Relaxed structures from a DFT study of Co at the coincidence interface of Rh(111) with N-terminated TiN(111)

They can include metastable forms and reference structures, such as a clean host or a free molecule. Learned potentials proposed many of the starting structures, and made any amorphous part.

A slab (CoN52Rh95Ti39, net moment 6.8 μB), relaxed in r2SCAN with the first 42 atoms held:
187
Lattice="10.7495 0 0 -5.3747 9.3093 0 0 0 32.72" pbc="T T F"
Ti 4.55 0.288 12.48
Ti 7.422 0.958 12.477
Ti -0.469 1.658 12.48
Ti 2.421 2.4 12.529
Ti 5.373 3.112 12.477
Ti 8.263 3.81 12.477
Ti 0.378 4.551 12.488
Ti 3.299 5.223 12.488
Ti 6.228 5.936 12.48
Ti -1.627 6.724 12.529
Ti 1.257 7.416 12.488
Ti 4.141 8.067 12.529
Ti -3.73 8.833 12.622
N 0.759 2.892 13.415
N 3.698 3.566 13.418
N -1.256 5.034 13.418
N 1.645 5.73 13.367
N 4.545 6.382 13.415
N -0.37 7.916 13.415
N 2.493 8.59 13.418
N 2.907 0.768 13.537
N 5.789 1.435 13.547
N 8.667 2.158 13.547
N 6.601 4.289 13.547
N -3.284 7.118 13.537
N 5.31 9.304 13.537
Rh 4.339 1.011 15.246
Rh 9.76 1.114 15.246
Rh 6.96 5.757 15.246
Rh 1.761 1.071 15.317
Rh 6.95 1.084 15.296
Rh 8.39 3.339 15.296
Rh 0.394 3.373 15.324
Rh 3.078 3.438 15.32
Rh 5.717 3.459 15.296
Rh -1.057 5.635 15.32
Rh 1.645 5.73 15.347
Rh 4.311 5.826 15.324
Rh -2.448 7.959 15.317
Rh 0.228 7.992 15.324
Rh 2.913 8.118 15.32
Rh 5.621 8.16 15.317
N 10.744 -0.001 6.518
N 2.882 0.715 6.518
N 5.777 1.432 6.506
N 8.676 2.148 6.506
N 0.817 2.861 6.507
N 3.711 3.578 6.506
N 6.607 4.301 6.506
N -1.251 5.017 6.507
N 1.645 5.73 6.5
N 4.543 6.448 6.507
N -3.317 7.166 6.518
N -0.426 7.881 6.508
N 2.475 8.595 6.507
Ti 9.091 0.48 7.276
Ti 1.231 1.195 7.286
Ti 4.124 1.907 7.276
Ti 7.02 2.627 7.264
Ti -0.835 3.346 7.268
Ti 2.057 4.058 7.264
Ti 4.949 4.774 7.268
Ti -2.906 5.494 7.276
Ti -0.009 6.209 7.265
Ti 2.887 6.922 7.264
Ti 5.779 7.639 7.285
Ti -2.076 8.356 7.286
Ti 0.821 9.07 7.268
N 4.533 0.24 8.817
N 7.434 0.955 8.805
N -0.419 1.667 8.817
N 2.467 2.384 8.817
N 5.364 3.104 8.805
N 8.261 3.822 8.805
N 0.406 4.534 8.805
N 3.3 5.255 8.805
N 6.196 5.974 8.817
N -1.664 6.691 8.817
N 1.228 7.401 8.805
N 4.132 8.115 8.817
N -3.73 8.833 8.833
Ti 5.792 1.431 9.93
Ti 8.669 2.162 9.93
Ti 0.806 2.869 9.93
Ti 3.71 3.556 9.934
Ti 6.597 4.288 9.93
Ti -1.271 5.028 9.934
Ti 1.645 5.73 9.908
Ti 4.542 6.435 9.93
Ti -0.413 7.887 9.93
Ti 2.494 8.606 9.934
Ti 10.748 0 9.969
Ti 2.88 0.711 9.969
Ti -3.319 7.17 9.969
N -0.842 3.338 11.146
N 2.056 4.056 11.124
N 4.96 4.772 11.145
N -0.011 6.211 11.125
N 2.889 6.924 11.124
N 0.817 9.08 11.146
N 9.083 0.484 11.16
N 1.233 1.186 11.186
N 4.132 1.912 11.16
N 7.019 2.627 11.16
N -2.906 5.485 11.16
N 5.786 7.645 11.185
N -2.084 8.358 11.186
Rh 0.304 0.335 17.485
Rh 3.019 0.28 17.485
Rh 5.675 0.287 17.488
Rh 8.349 0.323 17.488
Rh -1.029 2.633 17.487
Rh 1.682 2.632 17.503
Rh 4.36 2.63 17.488
Rh 7.02 2.627 17.51
Rh -2.397 4.929 17.487
Rh 0.307 4.947 17.508
Rh 2.991 4.964 17.508
Rh 5.665 4.964 17.488
Rh -1.056 7.248 17.503
Rh -3.761 7.266 17.485
Rh 1.637 7.281 17.507
Rh 4.311 7.312 17.511
Rh 0.304 1.847 19.676
Rh 2.991 1.847 19.688
Rh 5.676 1.85 19.679
Rh 8.364 1.853 19.678
Rh -1.045 4.178 19.687
Rh 1.645 4.174 19.692
Rh 4.335 4.176 19.683
Rh 7.02 4.179 19.677
Rh -2.39 6.507 19.686
Rh 0.296 6.508 19.692
Rh 2.991 6.508 19.698
Rh 5.68 6.509 19.682
Rh -3.729 8.833 19.68
Rh -1.047 8.835 19.678
Rh 1.644 8.836 19.683
Rh 4.335 8.837 19.693
Rh 1.645 1.077 21.891
Rh 4.336 1.073 21.89
Rh 7.025 1.078 21.892
Rh 9.709 1.073 21.877
Rh 0.3 3.407 21.886
Rh 2.99 3.403 21.89
Rh 5.679 3.402 21.891
Rh 8.363 3.405 21.891
Rh -1.043 5.729 21.89
Rh 1.652 5.734 21.879
Rh 4.332 5.727 21.892
Rh 7.012 5.733 21.877
Rh -2.385 8.055 21.891
Rh 0.307 8.056 21.887
Rh 2.99 8.06 21.895
Rh 5.676 8.058 21.895
Rh 0.297 0.306 24.069
Rh 2.986 0.297 24.069
Rh 5.681 0.297 24.069
Rh 8.371 0.306 24.07
Rh -1.041 2.643 24.084
Rh 1.64 2.629 24.067
Rh 4.332 2.628 24.069
Rh 7.024 2.63 24.069
Rh 0.289 4.949 24.087
Rh -2.377 4.951 24.085
Rh 2.982 4.955 24.072
Rh 5.68 4.957 24.068
Rh -3.73 7.277 24.069
Rh -1.042 7.279 24.067
Rh 1.645 7.276 24.073
Rh 4.333 7.282 24.079
Rh 0.303 1.861 26.221
Rh 2.99 1.852 26.221
Rh 5.682 1.855 26.222
Rh 8.365 1.863 26.223
Co -1.041 4.179 26.161
Rh 1.637 4.174 26.221
Rh 4.336 4.178 26.226
Rh 7.032 4.174 26.222
Rh -2.376 6.501 26.221
Rh 0.294 6.5 26.221
Rh 2.984 6.501 26.224
Rh 5.687 6.501 26.224
Rh -3.727 8.834 26.224
Rh -1.04 8.832 26.221
Rh 1.647 8.836 26.226
Rh 4.334 8.845 26.224

A slab (CoN52Rh96Ti39, net moment 2.1 μB), relaxed in r2SCAN with the first 42 atoms held:
188
Lattice="10.7495 0 0 -5.3747 9.3093 0 0 0 32.72" pbc="T T F"
Ti 4.55 0.288 12.48
Ti 7.422 0.958 12.477
Ti -0.469 1.658 12.48
Ti 2.421 2.4 12.529
Ti 5.373 3.112 12.477
Ti 8.263 3.81 12.477
Ti 0.378 4.551 12.488
Ti 3.299 5.223 12.488
Ti 6.228 5.936 12.48
Ti -1.627 6.724 12.529
Ti 1.257 7.416 12.488
Ti 4.141 8.067 12.529
Ti -3.73 8.833 12.622
N 0.759 2.892 13.415
N 3.698 3.566 13.418
N -1.256 5.034 13.418
N 1.645 5.73 13.367
N 4.545 6.382 13.415
N -0.37 7.916 13.415
N 2.493 8.59 13.418
N 2.907 0.768 13.537
N 5.789 1.435 13.547
N 8.667 2.158 13.547
N 6.601 4.289 13.547
N -3.284 7.118 13.537
N 5.31 9.304 13.537
Rh 4.339 1.011 15.246
Rh 9.76 1.114 15.246
Rh 6.96 5.757 15.246
Rh 1.761 1.071 15.317
Rh 6.95 1.084 15.296
Rh 8.39 3.339 15.296
Rh 0.394 3.373 15.324
Rh 3.078 3.438 15.32
Rh 5.717 3.459 15.296
Rh -1.057 5.635 15.32
Rh 1.645 5.73 15.347
Rh 4.311 5.826 15.324
Rh -2.448 7.959 15.317
Rh 0.228 7.992 15.324
Rh 2.913 8.118 15.32
Rh 5.621 8.16 15.317
Co 6.198 5.976 5.578
N 6.603 4.32 6.428
N 4.562 6.443 6.431
N -3.328 7.153 6.439
N 2.88 0.704 6.51
N 5.779 1.438 6.499
N 8.667 2.156 6.499
N 0.818 2.862 6.5
N 3.717 3.581 6.516
N -1.255 5.021 6.516
N 1.657 5.734 6.494
N -0.43 7.88 6.5
N 2.48 8.591 6.5
N 5.368 9.303 6.527
Ti 9.074 0.49 7.285
Ti 1.239 1.203 7.296
Ti 4.126 1.887 7.286
Ti 7.011 2.65 7.26
Ti -0.832 3.337 7.279
Ti 2.047 4.061 7.276
Ti 0.009 6.22 7.275
Ti 2.911 6.92 7.262
Ti -2.089 8.337 7.28
Ti 0.822 9.071 7.27
Ti 4.908 4.733 7.359
Ti -2.848 5.479 7.369
Ti 5.766 7.697 7.378
N 4.533 0.242 8.798
N 7.436 0.955 8.785
N -0.422 1.672 8.805
N 2.465 2.379 8.804
N 5.368 3.11 8.785
N 8.256 3.828 8.785
N 0.412 4.534 8.793
N 3.309 5.256 8.787
N 6.197 5.974 8.824
N -1.67 6.691 8.796
N 1.228 7.399 8.787
N 4.135 8.11 8.798
N -3.732 8.826 8.813
Ti 5.793 1.433 9.931
Ti 8.666 2.166 9.934
Ti 0.806 2.868 9.936
Ti 3.708 3.55 9.945
Ti -1.264 5.026 9.947
Ti 1.649 5.731 9.912
Ti -0.414 7.889 9.929
Ti 2.495 8.607 9.934
Ti 10.744 0.005 9.979
Ti 2.877 0.709 9.971
Ti 6.599 4.292 9.955
Ti 4.549 6.433 9.956
Ti -3.32 7.167 9.991
N -0.841 3.339 11.146
N 2.057 4.056 11.124
N -0.007 6.212 11.122
N 2.887 6.925 11.123
N 0.817 9.079 11.139
N 9.08 0.485 11.158
N 1.233 1.187 11.185
N 4.131 1.91 11.158
N 7.02 2.625 11.161
N 4.957 4.77 11.151
N -2.901 5.485 11.166
N 5.784 7.648 11.191
N -2.082 8.359 11.185
Rh 0.306 0.336 17.485
Rh 3.021 0.281 17.485
Rh 5.676 0.288 17.487
Rh 8.35 0.324 17.488
Rh -1.028 2.633 17.488
Rh 1.683 2.633 17.504
Rh 4.361 2.631 17.488
Rh 7.021 2.628 17.511
Rh -2.396 4.93 17.488
Rh 0.309 4.949 17.508
Rh 2.993 4.964 17.508
Rh 5.667 4.964 17.488
Rh -1.055 7.249 17.504
Rh -3.76 7.267 17.485
Rh 1.638 7.281 17.508
Rh 4.312 7.313 17.504
Rh 0.305 1.848 19.678
Rh 2.992 1.848 19.688
Rh 5.678 1.852 19.679
Rh 8.366 1.853 19.679
Rh -1.043 4.18 19.683
Rh 1.648 4.176 19.695
Rh 4.337 4.179 19.684
Rh 7.021 4.181 19.679
Rh -2.388 6.508 19.688
Rh 0.3 6.51 19.694
Rh 2.994 6.511 19.695
Rh 5.682 6.511 19.678
Rh -3.728 8.835 19.681
Rh -1.045 8.836 19.678
Rh 1.647 8.838 19.684
Rh 4.338 8.838 19.688
Rh 1.649 1.079 21.892
Rh 4.339 1.076 21.889
Rh 7.026 1.079 21.892
Rh 9.712 1.082 21.889
Rh 0.304 3.409 21.887
Rh 2.994 3.404 21.891
Rh 5.68 3.403 21.892
Rh 8.365 3.406 21.892
Rh -1.04 5.733 21.891
Rh 1.649 5.733 21.891
Rh 4.335 5.729 21.888
Rh 7.021 5.732 21.889
Rh -2.382 8.059 21.891
Rh 0.309 8.06 21.888
Rh 2.993 8.062 21.891
Rh 5.679 8.06 21.891
Rh 0.305 0.304 24.069
Rh 2.992 0.301 24.069
Rh 5.68 0.301 24.069
Rh 8.369 0.303 24.07
Rh -1.039 2.631 24.069
Rh 1.647 2.63 24.068
Rh 4.335 2.627 24.07
Rh 7.023 2.63 24.071
Rh -2.386 4.96 24.069
Rh 0.302 4.959 24.073
Rh 2.991 4.955 24.073
Rh 5.677 4.957 24.069
Rh -3.729 7.285 24.069
Rh -1.039 7.286 24.068
Rh 1.65 7.285 24.073
Rh 4.336 7.284 24.068
Rh 0.307 1.854 26.222
Rh 2.996 1.854 26.222
Rh 5.683 1.855 26.223
Rh 8.369 1.855 26.224
Rh -1.037 4.181 26.224
Rh 1.652 4.181 26.222
Rh 4.34 4.181 26.224
Rh 7.026 4.181 26.224
Rh -2.381 6.508 26.222
Rh 0.307 6.509 26.223
Rh 2.996 6.509 26.223
Rh 5.683 6.508 26.222
Rh -3.723 8.836 26.222
Rh -1.036 8.837 26.222
Rh 1.651 8.838 26.224
Rh 4.339 8.838 26.223

A slab (CoN52Rh96Ti39, net moment 6.8 μB), relaxed in r2SCAN with the first 42 atoms held:
188
Lattice="10.7495 0 0 -5.3747 9.3093 0 0 0 32.72" pbc="T T F"
Ti 4.55 0.288 12.48
Ti 7.422 0.958 12.477
Ti -0.469 1.658 12.48
Ti 2.421 2.4 12.529
Ti 5.373 3.112 12.477
Ti 8.263 3.81 12.477
Ti 0.378 4.551 12.488
Ti 3.299 5.223 12.488
Ti 6.228 5.936 12.48
Ti -1.627 6.724 12.529
Ti 1.257 7.416 12.488
Ti 4.141 8.067 12.529
Ti -3.73 8.833 12.622
N 0.759 2.892 13.415
N 3.698 3.566 13.418
N -1.256 5.034 13.418
N 1.645 5.73 13.367
N 4.545 6.382 13.415
N -0.37 7.916 13.415
N 2.493 8.59 13.418
N 2.907 0.768 13.537
N 5.789 1.435 13.547
N 8.667 2.158 13.547
N 6.601 4.289 13.547
N -3.284 7.118 13.537
N 5.31 9.304 13.537
Rh 4.339 1.011 15.246
Rh 9.76 1.114 15.246
Rh 6.96 5.757 15.246
Rh 1.761 1.071 15.317
Rh 6.95 1.084 15.296
Rh 8.39 3.339 15.296
Rh 0.394 3.373 15.324
Rh 3.078 3.438 15.32
Rh 5.717 3.459 15.296
Rh -1.057 5.635 15.32
Rh 1.645 5.73 15.347
Rh 4.311 5.826 15.324
Rh -2.448 7.959 15.317
Rh 0.228 7.992 15.324
Rh 2.913 8.118 15.32
Rh 5.621 8.16 15.317
N 10.744 0 6.518
N 2.882 0.716 6.518
N 5.777 1.433 6.506
N 8.676 2.148 6.506
N 0.817 2.861 6.508
N 3.711 3.579 6.507
N 6.607 4.301 6.506
N -1.251 5.017 6.507
N 1.645 5.73 6.5
N 4.543 6.448 6.508
N -3.316 7.166 6.518
N -0.425 7.881 6.507
N 2.475 8.595 6.507
Ti 9.091 0.48 7.276
Ti 1.231 1.195 7.286
Ti 4.125 1.907 7.276
Ti 7.02 2.627 7.264
Ti -0.835 3.346 7.268
Ti 2.057 4.059 7.265
Ti 4.95 4.774 7.268
Ti -2.906 5.495 7.276
Ti -0.009 6.209 7.265
Ti 2.887 6.923 7.265
Ti 5.779 7.639 7.286
Ti -2.075 8.356 7.285
Ti 0.821 9.07 7.268
N 4.533 0.24 8.817
N 7.434 0.955 8.805
N -0.419 1.667 8.817
N 2.467 2.384 8.817
N 5.364 3.104 8.805
N 8.261 3.822 8.805
N 0.406 4.534 8.805
N 3.3 5.255 8.805
N 6.196 5.974 8.817
N -1.664 6.691 8.817
N 1.229 7.401 8.805
N 4.132 8.115 8.817
N -3.73 8.833 8.833
Ti 5.792 1.431 9.93
Ti 8.669 2.162 9.93
Ti 0.807 2.869 9.93
Ti 3.71 3.557 9.934
Ti 6.597 4.288 9.93
Ti -1.271 5.028 9.934
Ti 1.645 5.73 9.909
Ti 4.542 6.435 9.93
Ti -0.413 7.887 9.93
Ti 2.495 8.605 9.934
Ti 10.748 0 9.969
Ti 2.88 0.712 9.969
Ti -3.319 7.17 9.968
N -0.842 3.338 11.146
N 2.057 4.056 11.125
N 4.96 4.772 11.145
N -0.011 6.211 11.125
N 2.889 6.924 11.125
N 0.817 9.08 11.145
N 9.083 0.484 11.16
N 1.233 1.186 11.186
N 4.132 1.912 11.16
N 7.019 2.627 11.159
N -2.906 5.486 11.16
N 5.786 7.645 11.185
N -2.084 8.358 11.186
Rh 0.305 0.334 17.486
Rh 3.02 0.279 17.486
Rh 5.677 0.287 17.49
Rh 8.348 0.323 17.491
Rh -1.031 2.631 17.487
Rh 1.682 2.631 17.504
Rh 4.361 2.628 17.487
Rh 7.02 2.625 17.515
Rh -2.399 4.929 17.488
Rh 0.307 4.947 17.507
Rh 2.991 4.963 17.507
Rh 5.666 4.963 17.487
Rh -1.056 7.247 17.504
Rh -3.761 7.266 17.485
Rh 1.637 7.281 17.507
Rh 4.311 7.311 17.504
Rh 0.304 1.846 19.678
Rh 2.988 1.846 19.687
Rh 5.674 1.85 19.681
Rh 8.365 1.851 19.682
Rh -1.044 4.178 19.682
Rh 1.645 4.174 19.694
Rh 4.333 4.178 19.683
Rh 7.018 4.182 19.679
Rh -2.391 6.506 19.689
Rh 0.297 6.505 19.693
Rh 2.992 6.506 19.694
Rh 5.68 6.509 19.679
Rh -3.73 8.831 19.682
Rh -1.051 8.832 19.679
Rh 1.645 8.833 19.686
Rh 4.338 8.834 19.689
Rh 1.646 1.074 21.892
Rh 4.341 1.074 21.881
Rh 7.022 1.075 21.897
Rh 9.702 1.08 21.882
Rh 0.298 3.404 21.886
Rh 2.992 3.399 21.89
Rh 5.677 3.393 21.884
Rh 8.361 3.396 21.885
Rh -1.044 5.729 21.891
Rh 1.646 5.731 21.89
Rh 4.332 5.726 21.888
Rh 7.017 5.725 21.89
Rh -2.383 8.057 21.893
Rh 0.31 8.059 21.881
Rh 2.985 8.062 21.885
Rh 5.673 8.057 21.893
Rh 0.303 0.295 24.069
Rh 2.986 0.292 24.07
Rh 5.669 0.293 24.076
Rh 8.371 0.295 24.078
Rh -1.044 2.627 24.069
Rh 1.643 2.623 24.065
Rh 4.33 2.622 24.07
Rh 7.018 2.632 24.078
Rh -2.393 4.958 24.069
Rh 0.297 4.955 24.07
Rh 2.988 4.951 24.07
Rh 5.676 4.955 24.068
Rh -3.733 7.281 24.081
Rh -1.048 7.282 24.068
Rh 1.646 7.281 24.074
Rh 4.337 7.28 24.069
Rh 5.68 1.85 26.225
Rh 8.362 1.849 26.226
Rh 0.298 1.857 26.224
Rh 2.998 1.857 26.226
Rh -1.037 4.168 26.226
Rh 1.648 4.176 26.219
Rh 4.332 4.168 26.226
Rh 7.021 4.17 26.233
Rh 0.313 6.504 26.225
Rh 2.983 6.506 26.225
Rh -1.036 8.834 26.233
Rh 1.647 8.835 26.225
Rh 4.33 8.835 26.233
Rh -2.329 6.472 26.253
Rh 5.625 6.473 26.255
Rh -3.728 8.896 26.254
Co -3.717 7.288 28.038

A slab (CoN52Rh96Ti39, net moment 6.4 μB), relaxed in r2SCAN with the first 42 atoms held:
188
Lattice="10.7495 0 0 -5.3747 9.3093 0 0 0 32.72" pbc="T T F"
Ti 4.55 0.288 12.48
Ti 7.422 0.958 12.477
Ti -0.469 1.658 12.48
Ti 2.421 2.4 12.529
Ti 5.373 3.112 12.477
Ti 8.263 3.81 12.477
Ti 0.378 4.551 12.488
Ti 3.299 5.223 12.488
Ti 6.228 5.936 12.48
Ti -1.627 6.724 12.529
Ti 1.257 7.416 12.488
Ti 4.141 8.067 12.529
Ti -3.73 8.833 12.622
N 0.759 2.892 13.415
N 3.698 3.566 13.418
N -1.256 5.034 13.418
N 1.645 5.73 13.367
N 4.545 6.382 13.415
N -0.37 7.916 13.415
N 2.493 8.59 13.418
N 2.907 0.768 13.537
N 5.789 1.435 13.547
N 8.667 2.158 13.547
N 6.601 4.289 13.547
N -3.284 7.118 13.537
N 5.31 9.304 13.537
Rh 4.339 1.011 15.246
Rh 9.76 1.114 15.246
Rh 6.96 5.757 15.246
Rh 1.761 1.071 15.317
Rh 6.95 1.084 15.296
Rh 8.39 3.339 15.296
Rh 0.394 3.373 15.324
Rh 3.078 3.438 15.32
Rh 5.717 3.459 15.296
Rh -1.057 5.635 15.32
Rh 1.645 5.73 15.347
Rh 4.311 5.826 15.324
Rh -2.448 7.959 15.317
Rh 0.228 7.992 15.324
Rh 2.913 8.118 15.32
Rh 5.621 8.16 15.317
N 10.744 -0.001 6.518
N 2.882 0.715 6.518
N 5.777 1.433 6.506
N 8.675 2.148 6.506
N 0.817 2.861 6.508
N 3.711 3.579 6.507
N 6.606 4.301 6.506
N -1.251 5.017 6.507
N 1.645 5.73 6.5
N 4.543 6.448 6.508
N -3.317 7.166 6.518
N -0.426 7.881 6.507
N 2.475 8.595 6.506
Ti 9.091 0.48 7.276
Ti 1.231 1.195 7.286
Ti 4.124 1.907 7.276
Ti 7.02 2.627 7.264
Ti -0.836 3.346 7.268
Ti 2.057 4.058 7.265
Ti 4.949 4.774 7.268
Ti -2.906 5.494 7.276
Ti -0.009 6.209 7.265
Ti 2.887 6.923 7.265
Ti 5.779 7.639 7.286
Ti -2.076 8.356 7.285
Ti 0.82 9.07 7.268
N 4.533 0.24 8.817
N 7.434 0.955 8.804
N -0.42 1.667 8.817
N 2.467 2.384 8.817
N 5.364 3.104 8.805
N 8.26 3.822 8.805
N 0.406 4.534 8.805
N 3.3 5.255 8.805
N 6.195 5.974 8.817
N -1.664 6.691 8.817
N 1.228 7.401 8.805
N 4.132 8.115 8.817
N -3.73 8.833 8.833
Ti 5.792 1.431 9.93
Ti 8.669 2.162 9.93
Ti 0.806 2.869 9.931
Ti 3.71 3.557 9.933
Ti 6.597 4.288 9.93
Ti -1.271 5.028 9.934
Ti 1.644 5.73 9.909
Ti 4.541 6.435 9.93
Ti -0.414 7.887 9.93
Ti 2.494 8.606 9.934
Ti 10.748 0 9.969
Ti 2.88 0.711 9.969
Ti -3.319 7.17 9.968
N -0.843 3.338 11.145
N 2.057 4.056 11.124
N 4.96 4.772 11.145
N -0.011 6.211 11.125
N 2.889 6.924 11.124
N 0.817 9.08 11.145
N 9.083 0.484 11.16
N 1.233 1.186 11.186
N 4.132 1.912 11.16
N 7.019 2.627 11.16
N -2.906 5.486 11.16
N 5.786 7.645 11.185
N -2.084 8.358 11.185
Rh 0.304 0.335 17.486
Rh 3.019 0.28 17.485
Rh 5.675 0.287 17.487
Rh 8.349 0.323 17.489
Rh -1.029 2.632 17.488
Rh 1.681 2.631 17.505
Rh 4.36 2.631 17.489
Rh 7.02 2.627 17.512
Rh -2.399 4.929 17.487
Rh 0.308 4.947 17.508
Rh 2.993 4.962 17.509
Rh 5.663 4.962 17.489
Rh -1.056 7.247 17.503
Rh -3.762 7.265 17.485
Rh 1.637 7.28 17.508
Rh 4.311 7.311 17.505
Rh 0.301 1.845 19.68
Rh 2.988 1.842 19.688
Rh 5.677 1.846 19.68
Rh 8.365 1.85 19.681
Rh -1.046 4.177 19.683
Rh 1.641 4.175 19.695
Rh 4.334 4.177 19.681
Rh 7.022 4.179 19.68
Rh -2.39 6.507 19.688
Rh 0.296 6.508 19.694
Rh 2.989 6.512 19.695
Rh 5.681 6.513 19.678
Rh -3.73 8.832 19.68
Rh -1.047 8.832 19.678
Rh 1.645 8.835 19.683
Rh 4.335 8.838 19.69
Rh 1.648 1.078 21.892
Rh 4.336 1.073 21.889
Rh 7.02 1.079 21.892
Rh 9.708 1.078 21.893
Rh 0.303 3.406 21.888
Rh 2.998 3.404 21.878
Rh 5.67 3.404 21.879
Rh 8.358 3.404 21.892
Rh -1.043 5.728 21.891
Rh 1.646 5.729 21.891
Rh 4.331 5.718 21.875
Rh 7.016 5.728 21.889
Rh -2.386 8.056 21.892
Rh 0.307 8.057 21.888
Rh 2.991 8.056 21.892
Rh 5.675 8.053 21.891
Rh 0.299 0.301 24.072
Rh 2.984 0.296 24.073
Rh 5.68 0.296 24.073
Rh 8.368 0.301 24.074
Rh -1.043 2.624 24.072
Rh 1.642 2.625 24.067
Rh 4.331 2.622 24.068
Rh 7.02 2.625 24.069
Rh -2.387 4.953 24.073
Rh 0.296 4.952 24.077
Rh 2.987 4.951 24.071
Rh 5.673 4.953 24.067
Rh -3.734 7.285 24.074
Rh -1.043 7.282 24.068
Rh 1.647 7.285 24.077
Rh 4.332 7.282 24.067
Rh 2.998 1.852 26.223
Rh 5.673 1.855 26.223
Rh -1.041 4.181 26.238
Rh 1.653 4.181 26.223
Rh 4.336 4.177 26.22
Rh 7.016 4.18 26.223
Rh -2.384 6.505 26.222
Rh 0.302 6.506 26.223
Rh 2.991 6.498 26.222
Rh 5.679 6.498 26.223
Rh -3.724 8.831 26.236
Rh -1.04 8.831 26.222
Rh 1.645 8.832 26.238
Rh 0.344 1.874 26.257
Rh 8.323 1.876 26.259
Rh 4.336 8.785 26.257
Co 9.708 1.074 28.078
